Relaxed surfaces of ScGe (Cmcm)

Miller indices refer to the conventional cell with roughly a = 4.0 Å, b = 10.1 Å, c = 3.8 Å. A slab's termination, or an adsorbate's site, needn't be the most stable one. Unless it was free, the lattice is the bulk crystal's, which may come from another functional.

A (101) slab (16 Ge and 16 Sc atoms), relaxed in r2SCAN:
32
Lattice="5.5041 0 0 0 10.0846 0 0 0 24.5131" pbc="T T F"
Ge 0.68 0.808 7.406
Ge 3.433 4.235 7.406
Sc 3.513 1.464 7.621
Sc 0.761 3.579 7.621
Ge 4.901 5.911 8.576
Ge 2.149 9.216 8.576
Sc 2.15 6.388 8.845
Sc 4.902 8.739 8.845
Sc 0.646 1.396 10.21
Sc 3.398 3.646 10.21
Ge 3.378 0.895 10.271
Ge 0.626 4.148 10.271
Ge 1.942 5.965 11.542
Sc 4.681 6.4 11.501
Sc 1.929 8.727 11.501
Ge 4.694 9.162 11.542
Ge 0.463 0.922 12.971
Sc 3.229 1.358 13.012
Sc 0.476 3.685 13.012
Ge 3.216 4.12 12.971
Ge 4.532 5.937 14.242
Ge 1.78 9.19 14.242
Sc 1.76 6.438 14.304
Sc 4.512 8.688 14.304
Sc 0.256 1.346 15.669
Sc 3.008 3.696 15.669
Ge 3.008 0.869 15.937
Ge 0.256 4.174 15.937
Sc 4.397 6.506 16.892
Sc 1.645 8.621 16.892
Ge 1.725 5.85 17.107
Ge 4.477 9.277 17.107
